Relaxed structures from a DFT study of Ru on Al's site at the 1/2⟨110⟩ edge dislocation in Al (Fm-3m)

They can include metastable forms and reference structures, such as a clean host or a free molecule. Learned potentials proposed many of the starting structures, and made any amorphous part.

The defect in the dipole's cell (Al743Ru), relaxed in PBEsol with the first 504 atoms held:
744
Lattice="44.2214 0 0 0.0733 27.8419 2.4589 0 0 9.8355" pbc="T T T"
Al 5.705 1.381 0.748
Al 17.616 1.38 0.744
Al 8.663 1.494 0.717
Al 11.652 1.538 0.703
Al 14.649 1.497 0.713
Al 29.39 0.795 0.841
Al 26.454 0.918 0.82
Al 23.516 1.069 0.798
Al 44.054 1.094 0.795
Al 2.763 1.239 0.775
Al 20.571 1.227 0.774
Al 29.549 7.71 0.784
Al 32.38 7.662 0.786
Al 35.214 7.672 0.785
Al 38.047 7.735 0.78
Al 26.724 7.805 0.781
Al 40.875 7.838 0.775
Al 23.913 7.932 0.781
Al 43.688 7.966 0.775
Al 2.254 8.104 0.787
Al 21.132 8.079 0.795
Al 18.395 8.247 0.841
Al 4.997 8.258 0.827
Al 7.69 8.405 0.917
Al 15.707 8.394 0.939
Al 10.361 8.413 1.019
Al 13.035 8.398 1.031
Al 7.086 3.719 1.524
Al 16.238 3.718 1.517
Al 10.112 3.793 1.476
Al 13.195 3.79 1.47
Al 33.798 3.027 1.644
Al 27.994 3.139 1.628
Al 30.898 3.052 1.641
Al 36.697 3.073 1.636
Al 39.597 3.172 1.621
Al 25.085 3.265 1.61
Al 42.499 3.298 1.605
Al 1.188 3.435 1.587
Al 22.164 3.411 1.589
Al 4.118 3.578 1.564
Al 19.221 3.568 1.561
Al 28.193 10.083 1.593
Al 25.406 10.202 1.598
Al 0.751 10.38 1.605
Al 22.637 10.352 1.61
Al 3.505 10.539 1.625
Al 19.889 10.521 1.634
Al 22.864 17.443 1.628
Al 20.097 17.596 1.641
Al 6.101 17.719 1.649
Al 17.312 17.719 1.646
Al 8.904 17.8 1.65
Al 11.71 17.828 1.65
Al 14.514 17.8 1.649
Al 6.241 10.697 1.658
Al 17.155 10.689 1.668
Al 8.977 10.79 1.696
Al 11.7 10.8 1.716
Al 14.421 10.78 1.704
Al 11.655 6.036 2.095
Al 8.524 6.027 2.199
Al 14.783 6.018 2.173
Al 5.454 5.922 2.335
Al 17.883 5.912 2.322
Al 32.364 5.342 2.441
Al 29.497 5.393 2.436
Al 35.23 5.352 2.439
Al 38.097 5.42 2.431
Al 26.625 5.492 2.425
Al 40.967 5.527 2.42
Al 23.745 5.62 2.411
Al 43.842 5.652 2.407
Al 2.512 5.784 2.388
Al 20.845 5.761 2.386
Al 26.855 12.482 2.41
Al 24.095 12.63 2.425
Al 2.047 12.819 2.445
Al 21.346 12.799 2.448
Al 24.37 19.717 2.442
Al 1.468 26.739 2.443
Al 22.008 26.727 2.445
Al 4.394 26.88 2.424
Al 19.069 26.879 2.423
Al 7.321 27.003 2.404
Al 16.133 27.007 2.401
Al 4.802 12.976 2.467
Al 18.598 12.964 2.473
Al 7.563 13.094 2.491
Al 10.326 13.146 2.512
Al 13.083 13.143 2.515
Al 15.841 13.085 2.497
Al 21.592 19.866 2.459
Al 4.633 19.992 2.464
Al 18.784 19.995 2.46
Al 7.463 20.091 2.46
Al 10.297 20.148 2.455
Al 13.13 20.15 2.454
Al 15.961 20.096 2.456
Al 24.955 26.569 2.469
Al 22.045 1.147 3.245
Al 1.297 1.166 3.244
Al 4.233 1.311 3.221
Al 19.095 1.305 3.219
Al 7.181 1.444 3.191
Al 16.135 1.446 3.186
Al 10.153 1.526 3.166
Al 13.155 1.528 3.164
Al 30.964 7.679 3.245
Al 33.797 7.66 3.245
Al 36.631 7.697 3.241
Al 28.135 7.753 3.241
Al 39.463 7.782 3.236
Al 25.316 7.866 3.239
Al 42.284 7.9 3.233
Al 0.865 8.034 3.237
Al 22.517 8.003 3.244
Al 25.527 14.91 3.235
Al 27.922 0.852 3.29
Al 24.986 0.992 3.268
Al 42.591 1.023 3.263
Al 3.632 8.179 3.261
Al 19.757 8.16 3.271
Al 6.349 8.34 3.325
Al 17.047 8.333 3.343
Al 22.78 15.08 3.26
Al 20.027 15.244 3.281
Al 3.373 15.255 3.282
Al 6.145 15.385 3.292
Al 17.263 15.379 3.293
Al 8.927 15.467 3.3
Al 11.709 15.494 3.305
Al 14.488 15.464 3.302
Al 23.22 22.108 3.301
Al 20.329 22.245 3.282
Al 5.983 22.359 3.272
Al 8.851 22.444 3.263
Al 14.583 22.448 3.261
Al 17.453 22.364 3.269
Al 11.717 22.477 3.258
Al 9.027 8.428 3.433
Al 11.697 8.394 3.499
Al 14.37 8.41 3.452
Al 11.652 3.796 3.923
Al 2.65 3.506 4.036
Al 20.697 3.488 4.035
Al 17.735 3.647 4
Al 5.596 3.651 4.005
Al 8.59 3.769 3.958
Al 14.726 3.768 3.95
Al 32.348 3.03 4.102
Al 35.247 3.042 4.1
Al 29.447 3.089 4.094
Al 38.147 3.118 4.088
Al 26.541 3.199 4.078
Al 41.047 3.233 4.072
Al 23.627 3.337 4.059
Al 43.952 3.366 4.055
Al 29.592 10.04 4.051
Al 26.798 10.138 4.054
Al 24.019 10.274 4.062
Al 43.587 10.305 4.057
Al 21.261 10.434 4.079
Al 2.13 10.458 4.072
Al 4.874 10.62 4.099
Al 18.521 10.609 4.109
Al 15.787 10.747 4.146
Al 7.609 10.757 4.136
Al 24.239 17.359 4.075
Al 21.483 17.522 4.095
Al 4.702 17.663 4.107
Al 18.706 17.662 4.103
Al 7.502 17.765 4.108
Al 10.307 17.821 4.109
Al 13.113 17.821 4.108
Al 15.914 17.766 4.107
Al 24.828 24.307 4.126
Al 21.895 24.46 4.102
Al 4.472 24.598 4.084
Al 18.979 24.6 4.082
Al 7.372 24.71 4.068
Al 16.072 24.715 4.065
Al 10.271 24.779 4.057
Al 13.17 24.782 4.056
Al 10.341 10.801 4.169
Al 13.059 10.794 4.173
Al 10.096 6.039 4.586
Al 13.213 6.032 4.57
Al 6.968 5.985 4.738
Al 16.353 5.978 4.715
Al 19.376 5.836 4.822
Al 3.973 5.853 4.828
Al 11.724 27.094 4.846
Al 33.797 5.339 4.899
Al 28.062 5.438 4.89
Al 30.931 5.361 4.898
Al 36.663 5.38 4.894
Al 39.532 5.47 4.885
Al 25.187 5.554 4.878
Al 42.403 5.588 4.873
Al 1.063 5.718 4.858
Al 22.299 5.689 4.859
Al 25.473 12.552 4.875
Al 22.72 12.714 4.894
Al 3.424 12.899 4.914
Al 19.973 12.884 4.919
Al 6.181 13.042 4.938
Al 17.221 13.032 4.944
Al 22.986 19.793 4.912
Al 20.191 19.933 4.919
Al 6.047 20.046 4.921
Al 17.374 20.05 4.917
Al 8.88 20.126 4.916
Al 14.546 20.129 4.914
Al 11.713 20.156 4.913
Al 26.432 26.49 4.943
Al 23.481 26.648 4.915
Al 2.931 26.811 4.892
Al 20.538 26.804 4.893
Al 5.857 26.946 4.872
Al 17.601 26.947 4.871
Al 8.787 27.05 4.854
Al 14.664 27.054 4.852
Al 8.945 13.128 4.961
Al 14.462 13.121 4.967
Al 11.705 13.151 4.976
Al 8.663 1.494 5.635
Al 11.652 1.538 5.621
Al 14.649 1.497 5.631
Al 26.454 0.919 5.738
Al 23.516 1.069 5.716
Al 44.054 1.094 5.713
Al 2.763 1.239 5.692
Al 20.571 1.227 5.692
Al 5.705 1.381 5.666
Al 17.616 1.38 5.662
Al 29.549 7.71 5.702
Al 32.38 7.662 5.704
Al 35.214 7.672 5.702
Al 38.047 7.735 5.698
Al 26.724 7.805 5.698
Al 40.875 7.838 5.693
Al 23.913 7.932 5.698
Al 43.688 7.966 5.693
Al 2.254 8.104 5.704
Al 21.132 8.079 5.712
Al 4.997 8.258 5.745
Al 24.154 14.994 5.707
Al 21.405 15.164 5.73
Al 4.758 15.325 5.746
Al 18.647 15.317 5.747
Al 21.772 22.178 5.749
Al 4.548 22.304 5.736
Al 18.89 22.308 5.734
Al 7.418 22.407 5.726
Al 16.018 22.412 5.723
Al 10.284 22.468 5.719
Al 13.15 22.47 5.718
Al 29.39 0.795 5.759
Al 18.395 8.247 5.759
Al 7.69 8.405 5.835
Al 7.536 15.433 5.756
Al 15.876 15.428 5.757
Al 10.318 15.488 5.762
Al 13.099 15.486 5.763
Al 24.678 22.036 5.776
Al 10.361 8.413 5.937
Al 13.035 8.397 5.948
Al 15.707 8.394 5.856
Al 7.086 3.719 6.442
Al 16.238 3.718 6.435
Al 10.112 3.792 6.393
Al 13.195 3.789 6.388
Al 27.994 3.139 6.546
Al 39.597 3.172 6.539
Al 25.085 3.265 6.528
Al 42.499 3.298 6.522
Al 1.188 3.435 6.505
Al 22.164 3.411 6.507
Al 4.118 3.578 6.481
Al 19.221 3.568 6.479
Al 28.193 10.083 6.511
Al 25.406 10.202 6.516
Al 0.751 10.38 6.522
Al 22.637 10.352 6.528
Al 3.505 10.539 6.543
Al 22.864 17.443 6.545
Al 20.435 24.532 6.55
Al 5.922 24.658 6.534
Al 17.525 24.662 6.532
Al 8.822 24.752 6.52
Al 11.72 24.79 6.514
Al 14.621 24.756 6.518
Al 33.798 3.027 6.561
Al 30.898 3.052 6.558
Al 36.697 3.073 6.554
Al 19.889 10.521 6.552
Al 6.241 10.697 6.576
Al 17.155 10.689 6.586
Al 8.977 10.79 6.614
Al 11.7 10.8 6.634
Al 14.421 10.78 6.622
Al 20.097 17.596 6.559
Al 6.101 17.719 6.567
Al 17.312 17.719 6.564
Al 8.904 17.8 6.567
Al 11.71 17.828 6.567
Al 14.514 17.8 6.566
Al 23.359 24.385 6.572
Al 3.02 24.534 6.551
Al 11.655 6.036 7.013
Al 8.525 6.027 7.116
Al 14.782 6.018 7.09
Al 17.883 5.912 7.24
Al 38.097 5.42 7.349
Al 26.625 5.492 7.343
Al 40.967 5.527 7.338
Al 23.745 5.62 7.328
Al 43.842 5.652 7.325
Al 2.512 5.784 7.306
Al 20.845 5.761 7.304
Al 5.454 5.922 7.253
Al 26.855 12.481 7.327
Al 24.095 12.63 7.343
Al 4.394 26.88 7.342
Al 19.069 26.879 7.341
Al 7.321 27.003 7.321
Al 16.133 27.007 7.319
Al 10.255 27.081 7.307
Al 13.195 27.084 7.307
Al 32.364 5.342 7.358
Al 29.497 5.393 7.354
Al 35.23 5.352 7.356
Al 2.047 12.819 7.362
Al 21.346 12.799 7.365
Al 4.802 12.976 7.385
Al 18.598 12.964 7.391
Al 7.563 13.094 7.408
Al 10.326 13.146 7.43
Al 13.083 13.143 7.433
Al 15.841 13.085 7.415
Al 24.37 19.717 7.36
Al 21.592 19.866 7.376
Al 4.633 19.992 7.382
Al 18.784 19.995 7.377
Al 7.463 20.091 7.377
Al 10.297 20.148 7.373
Al 13.13 20.15 7.372
Al 15.961 20.096 7.374
Al 24.955 26.569 7.387
Al 1.468 26.739 7.361
Al 22.008 26.727 7.363
Al 4.233 1.311 8.139
Al 19.095 1.305 8.136
Al 7.181 1.444 8.108
Al 16.135 1.446 8.104
Al 10.153 1.526 8.083
Al 13.154 1.528 8.081
Al 27.922 0.852 8.207
Al 24.986 0.992 8.185
Al 42.591 1.023 8.18
Al 22.045 1.147 8.163
Al 1.297 1.166 8.161
Al 30.964 7.68 8.162
Al 33.797 7.66 8.162
Al 36.631 7.697 8.159
Al 28.135 7.753 8.158
Al 39.463 7.782 8.153
Al 25.316 7.866 8.156
Al 42.284 7.9 8.15
Al 0.865 8.034 8.155
Al 22.518 8.003 8.161
Al 3.632 8.179 8.178
Al 19.757 8.159 8.188
Al 6.349 8.34 8.242
Al 25.527 14.91 8.153
Al 22.78 15.08 8.178
Al 20.027 15.244 8.198
Al 3.373 15.255 8.199
Al 6.145 15.385 8.21
Al 17.263 15.379 8.211
Al 8.927 15.467 8.218
Al 11.709 15.494 8.223
Al 14.488 15.464 8.22
Al 23.22 22.108 8.219
Al 20.329 22.245 8.2
Al 5.983 22.359 8.19
Al 8.851 22.444 8.18
Al 14.583 22.448 8.178
Al 17.453 22.364 8.187
Al 11.717 22.477 8.176
Al 17.047 8.334 8.26
Al 9.026 8.428 8.35
Al 11.697 8.394 8.416
Al 14.37 8.41 8.369
Al 11.652 3.796 8.841
Al 17.735 3.647 8.917
Al 5.597 3.651 8.922
Al 8.59 3.769 8.875
Al 14.726 3.768 8.867
Al 32.348 3.03 9.02
Al 35.247 3.042 9.017
Al 29.447 3.089 9.011
Al 38.147 3.118 9.005
Al 26.541 3.199 8.996
Al 41.047 3.233 8.989
Al 23.627 3.337 8.976
Al 43.952 3.366 8.972
Al 2.649 3.506 8.953
Al 20.697 3.488 8.953
Al 29.592 10.04 8.968
Al 26.798 10.138 8.971
Al 24.019 10.274 8.979
Al 43.587 10.305 8.975
Al 21.261 10.434 8.996
Al 2.13 10.458 8.99
Al 4.874 10.62 9.017
Al 18.522 10.609 9.026
Al 24.239 17.359 8.993
Al 21.483 17.522 9.012
Al 4.702 17.663 9.024
Al 18.706 17.662 9.021
Al 7.502 17.765 9.025
Al 10.307 17.821 9.026
Al 13.113 17.821 9.025
Al 15.914 17.766 9.024
Al 24.828 24.307 9.044
Al 21.895 24.46 9.019
Al 4.472 24.598 9.001
Al 18.979 24.6 8.999
Al 7.372 24.71 8.985
Al 16.072 24.715 8.983
Al 10.271 24.779 8.975
Al 13.17 24.782 8.974
Al 15.787 10.747 9.063
Al 7.609 10.757 9.053
Al 10.341 10.801 9.086
Al 13.059 10.794 9.09
Al 10.095 6.039 9.503
Al 13.213 6.032 9.488
Al 16.352 5.978 9.631
Al 19.376 5.836 9.739
Al 3.973 5.853 9.745
Al 6.968 5.985 9.654
Al 33.797 5.339 9.816
Al 28.062 5.438 9.807
Al 30.931 5.361 9.815
Al 36.663 5.38 9.811
Al 39.532 5.47 9.802
Al 25.187 5.554 9.795
Al 42.403 5.588 9.79
Al 1.063 5.718 9.775
Al 22.299 5.689 9.777
Al 25.473 12.552 9.792
Al 22.72 12.714 9.812
Al 3.424 12.899 9.832
Al 19.973 12.884 9.837
Al 22.986 19.793 9.829
Al 20.191 19.933 9.836
Al 6.047 20.046 9.838
Al 17.374 20.05 9.834
Al 8.88 20.126 9.833
Al 14.546 20.129 9.831
Al 11.713 20.156 9.83
Al 23.481 26.648 9.833
Al 2.931 26.811 9.81
Al 20.538 26.804 9.81
Al 5.857 26.946 9.79
Al 17.601 26.948 9.788
Al 8.787 27.05 9.771
Al 11.724 27.094 9.764
Al 14.664 27.054 9.77
Al 6.181 13.042 9.855
Al 17.221 13.032 9.861
Al 8.945 13.128 9.878
Al 14.462 13.122 9.884
Al 11.705 13.151 9.893
Al 26.432 26.49 9.86
Al 24.154 14.994 10.624
Al 21.405 15.164 10.648
Al 7.418 22.407 10.643
Al 16.018 22.412 10.64
Al 10.284 22.468 10.636
Al 13.15 22.47 10.635
Al 4.758 15.325 10.664
Al 18.647 15.317 10.664
Al 7.536 15.433 10.673
Al 15.876 15.428 10.674
Al 10.318 15.488 10.68
Al 13.099 15.486 10.681
Al 24.677 22.036 10.693
Al 21.772 22.178 10.667
Al 4.548 22.304 10.654
Al 18.89 22.308 10.651
Al 17.525 24.662 11.449
Al 8.822 24.751 11.437
Al 11.72 24.79 11.431
Al 14.621 24.756 11.435
Al 23.359 24.385 11.489
Al 3.02 24.534 11.468
Al 20.435 24.532 11.468
Al 5.922 24.658 11.452
Al 10.255 27.081 12.225
Al 13.195 27.084 12.224
Al 35.271 0.733 0.844
Al 38.198 0.823 0.824
Al 41.125 0.952 0.809
Al 32.34 0.715 0.851
Al 36.5 17.093 1.52
Al 30.993 10.008 1.592
Al 33.797 9.986 1.593
Al 36.604 10.024 1.59
Al 39.407 10.111 1.593
Al 42.197 10.238 1.595
Al 31.065 17.023 1.551
Al 33.762 16.995 1.554
Al 28.341 17.113 1.574
Al 39.275 17.12 1.606
Al 25.609 17.274 1.604
Al 41.991 17.306 1.63
Al 0.522 17.461 1.638
Al 3.303 17.6 1.647
Al 32.474 19.413 2.215
Al 35.14 19.448 2.15
Al 29.796 19.413 2.299
Al 37.771 19.37 2.324
Al 32.406 12.325 2.399
Al 35.188 12.33 2.398
Al 29.626 12.375 2.402
Al 37.967 12.399 2.403
Al 40.743 12.515 2.418
Al 43.509 12.661 2.429
Al 27.104 19.546 2.397
Al 40.451 19.577 2.424
Al 43.226 19.736 2.458
Al 1.808 19.866 2.465
Al 30.879 26.313 2.532
Al 33.903 26.251 2.528
Al 36.866 26.317 2.504
Al 27.911 26.418 2.498
Al 39.811 26.441 2.469
Al 42.761 26.596 2.458
Al 31.031 14.68 3.199
Al 33.792 14.656 3.197
Al 36.554 14.693 3.208
Al 28.275 14.768 3.215
Al 39.319 14.793 3.237
Al 30.866 0.744 3.306
Al 33.806 0.712 3.309
Al 36.734 0.768 3.296
Al 39.663 0.886 3.275
Al 42.075 14.943 3.255
Al 0.609 15.102 3.268
Al 26.149 21.96 3.346
Al 41.549 21.971 3.295
Al 0.238 22.114 3.29
Al 3.113 22.242 3.281
Al 38.567 21.807 3.35
Al 29.2 21.825 3.468
Al 35.491 21.748 3.559
Al 32.309 21.772 3.639
Al 32.428 17.008 4.005
Al 35.15 17.033 3.957
Al 29.708 17.058 4.021
Al 37.879 17.085 4.005
Al 26.974 17.186 4.049
Al 32.395 9.99 4.051
Al 35.202 10 4.051
Al 38.005 10.064 4.051
Al 40.804 10.17 4.052
Al 40.617 17.229 4.082
Al 43.361 17.385 4.094
Al 1.913 17.529 4.101
Al 39.935 24.178 4.113
Al 42.882 24.328 4.108
Al 1.572 24.466 4.098
Al 30.821 24.036 4.229
Al 33.914 23.981 4.215
Al 36.966 24.043 4.171
Al 27.8 24.149 4.161
Al 31.123 19.402 4.715
Al 33.794 19.408 4.653
Al 36.447 19.373 4.775
Al 28.447 19.464 4.815
Al 31.015 12.343 4.859
Al 33.798 12.316 4.86
Al 28.24 12.424 4.866
Al 36.579 12.36 4.862
Al 39.356 12.447 4.873
Al 42.125 12.589 4.882
Al 0.666 12.742 4.897
Al 39.117 19.51 4.892
Al 25.742 19.635 4.884
Al 41.849 19.664 4.911
Al 0.411 19.799 4.921
Al 3.219 19.93 4.924
Al 38.346 26.386 4.945
Al 41.292 26.525 4.917
Al 44.228 26.669 4.907
Al 32.396 26.262 4.995
Al 35.387 26.274 4.983
Al 29.397 26.353 4.979
Al 32.413 14.66 5.649
Al 38.199 0.825 5.745
Al 41.129 0.955 5.729
Al 29.656 14.723 5.665
Al 35.174 14.663 5.656
Al 37.942 14.73 5.682
Al 26.9 14.835 5.683
Al 40.693 14.879 5.705
Al 43.448 15.031 5.722
Al 1.988 15.181 5.733
Al 1.681 22.178 5.746
Al 32.333 0.717 5.767
Al 35.27 0.734 5.765
Al 27.648 21.888 5.847
Al 40.125 21.929 5.76
Al 43.024 22.052 5.75
Al 37.104 21.783 5.91
Al 30.782 21.781 6.036
Al 33.998 21.709 6.109
Al 36.522 17.006 6.424
Al 30.993 10.008 6.509
Al 33.799 9.992 6.511
Al 36.604 10.026 6.51
Al 39.404 10.116 6.512
Al 42.196 10.238 6.514
Al 31.088 17.032 6.472
Al 33.804 16.986 6.462
Al 28.347 17.114 6.494
Al 39.222 17.172 6.533
Al 25.61 17.272 6.522
Al 41.965 17.322 6.555
Al 0.518 17.459 6.558
Al 3.302 17.599 6.565
Al 29.299 24.077 6.648
Al 38.476 24.128 6.596
Al 26.307 24.23 6.601
Al 41.428 24.272 6.569
Al 0.123 24.401 6.563
Al 32.402 23.975 6.694
Al 35.467 23.995 6.66
Al 32.481 19.414 7.138
Al 35.136 19.276 7.216
Al 29.8 19.412 7.224
Al 32.408 12.328 7.318
Al 35.192 12.339 7.321
Al 29.628 12.38 7.321
Al 37.963 12.405 7.33
Al 40.74 12.522 7.336
Al 43.507 12.666 7.348
Al 27.105 19.546 7.313
Al 37.725 19.475 7.375
Al 40.441 19.618 7.365
Al 43.223 19.734 7.377
Al 1.808 19.865 7.384
Al 30.899 26.289 7.442
Al 36.87 26.317 7.431
Al 27.913 26.418 7.417
Al 39.826 26.458 7.395
Al 42.766 26.601 7.373
Al 33.898 26.253 7.452
Al 31.04 14.691 8.114
Al 33.793 14.657 8.115
Al 36.554 14.745 8.139
Al 28.278 14.771 8.131
Al 30.87 0.744 8.222
Al 33.807 0.711 8.224
Al 36.732 0.772 8.212
Al 39.659 0.881 8.194
Al 39.315 14.803 8.154
Al 42.068 14.955 8.169
Al 0.608 15.103 8.187
Al 38.697 21.886 8.247
Al 41.59 22 8.216
Al 0.242 22.113 8.209
Al 3.116 22.241 8.199
Al 26.149 21.96 8.262
Al 29.177 21.825 8.38
Al 35.632 21.602 8.473
Al 32.372 21.755 8.538
Al 32.456 17.028 8.927
Al 29.717 17.062 8.935
Al 35.159 17.06 8.944
Al 32.396 9.994 8.968
Al 35.203 10 8.97
Al 38.003 10.063 8.971
Al 40.801 10.175 8.97
Al 37.859 17.148 8.962
Al 26.978 17.187 8.966
Al 40.588 17.25 9.001
Al 43.353 17.389 9.009
Al 1.909 17.529 9.02
Al 42.886 24.335 9.028
Al 1.571 24.465 9.017
Al 33.97 23.942 9.133
Al 30.823 24.024 9.121
Al 36.965 23.976 9.084
Al 27.794 24.152 9.083
Al 39.963 24.205 9.053
Al 31.147 19.402 9.626
Al 33.857 19.451 9.612
Ru 36.438 19.253 9.701
Al 28.457 19.464 9.73
Al 31.016 12.344 9.775
Al 33.801 12.323 9.778
Al 28.239 12.423 9.781
Al 36.577 12.39 9.78
Al 39.35 12.457 9.79
Al 42.126 12.585 9.797
Al 0.667 12.741 9.812
Al 39.028 19.549 9.783
Al 25.747 19.635 9.801
Al 41.825 19.671 9.824
Al 0.401 19.801 9.84
Al 3.218 19.93 9.841
Al 41.297 26.529 9.847
Al 44.229 26.669 9.828
Al 32.404 26.254 9.9
Al 35.392 26.255 9.897
Al 29.402 26.352 9.887
Al 38.335 26.367 9.867
Al 29.656 14.718 10.581
Al 32.41 14.662 10.57
Al 35.173 14.709 10.578
Al 26.901 14.835 10.6
Al 37.932 14.785 10.597
Al 40.701 14.86 10.618
Al 43.45 15.024 10.637
Al 1.988 15.181 10.652
Al 40.091 21.915 10.696
Al 43.016 22.049 10.675
Al 1.678 22.177 10.662
Al 37.058 21.634 10.785
Al 27.647 21.885 10.77
Al 30.755 21.788 10.917
Al 33.798 21.805 11.028
Al 38.438 24.077 11.51
Al 26.306 24.228 11.52
Al 41.413 24.256 11.499
Al 0.117 24.397 11.481
Al 32.324 24.037 11.611
Al 35.477 23.958 11.565
Al 29.301 24.082 11.563
